Relaxed structures: Pm-3m NdCd(100) on Fm-3m SnF3(100)

5 cells of NdCd(100) on 2 of SnF3(100), with [02-1] along [001]; the film is strained by +1.6% and +1.6% in the plane and −3.3% along its normal. The learned potential PET-MAD placed the film on the substrate, for up to three pairs of terminations. DFT then relaxed up to 6 Å on each side of the interface, with the rest of the substrate held and the rest of the film rigid, and the same atoms of each slab alone.

The strained slab of Pm-3m NdCd(100) alone (20 Cd and 20 Nd atoms), relaxed in r2SCAN+rVV10:
40
Lattice="6.1395 6.1395 0 -6.1395 6.1395 0 0 0 26.88" pbc="T T F"
Nd -0.748 2.061 7.069
Nd 4.162 4.515 7.07
Nd 0.48 5.745 7.072
Nd -3.206 6.97 7.07
Nd 1.706 9.427 7.072
Cd 1.708 3.287 8.72
Cd -1.976 4.516 8.72
Cd -5.663 5.745 8.721
Cd 2.938 6.972 8.721
Cd -0.752 8.2 8.722
Nd -0.748 2.061 10.643
Nd 4.162 4.515 10.643
Nd 0.479 5.744 10.641
Nd -3.206 6.971 10.642
Nd 1.706 9.427 10.641
Cd 1.707 3.289 12.488
Cd -1.977 4.517 12.488
Cd -5.661 5.745 12.488
Cd 2.934 6.973 12.488
Cd -0.749 8.201 12.488
Nd -0.749 2.061 14.336
Nd 4.162 4.517 14.336
Nd 0.479 5.745 14.336
Nd -3.205 6.973 14.336
Nd 1.707 9.428 14.336
Cd 1.71 3.29 16.308
Cd -1.974 4.518 16.308
Cd -5.657 5.745 16.308
Cd 2.938 6.973 16.308
Cd -0.746 8.201 16.308
Nd -0.749 2.053 18.29
Nd 4.163 4.508 18.29
Nd 0.479 5.736 18.29
Nd -3.205 6.964 18.29
Nd 1.707 9.42 18.29
Cd 1.71 3.28 20.143
Cd -1.974 4.508 20.143
Cd -5.658 5.736 20.143
Cd 2.938 6.964 20.143
Cd -0.746 8.191 20.143
